Relaxed crystal structures

LiNbTe2 (P-3m1), relaxed in r2SCAN:
{"group": "P-3m1", "cell": {"a": 3.99, "c": 6.998}, "sites": [["Nb", "1a", 0, 0, 0], ["Li", "1b", 0, 0, 0.5], ["Te", "2d", "1/3", "2/3", 0.2441]]}

Li2PdTe (Fm-3m), relaxed in r2SCAN:
{"group": "Fm-3m", "cell": {"a": 6.415}, "sites": [["Te", "4a", 0, 0, 0], ["Pd", "4b", 0.5, 0.5, 0.5], ["Li", "8c", 0.25, 0.25, 0.25]]}

Ti3Te (Pm-3m), relaxed in r2SCAN:
{"group": "Pm-3m", "cell": {"a": 4.138}, "sites": [["Te", "1a", 0, 0, 0], ["Ti", "3c", 0, 0.5, 0.5]]}

Zr3Te (Pm-3m), relaxed in r2SCAN:
{"group": "Pm-3m", "cell": {"a": 4.441}, "sites": [["Te", "1a", 0, 0, 0], ["Zr", "3c", 0, 0.5, 0.5]]}

Ti3Te (Pm-3m), relaxed in PBEsol:
{"group": "Pm-3m", "cell": {"a": 4.084}, "sites": [["Te", "1a", 0, 0, 0], ["Ti", "3c", 0, 0.5, 0.5]]}

HfTi2Te (P4/mmm), relaxed in r2SCAN:
{"group": "P4/mmm", "cell": {"a": 4.539, "c": 3.715}, "sites": [["Te", "1a", 0, 0, 0], ["Hf", "1c", 0.5, 0.5, 0], ["Ti", "2e", 0, 0.5, 0.5]]}
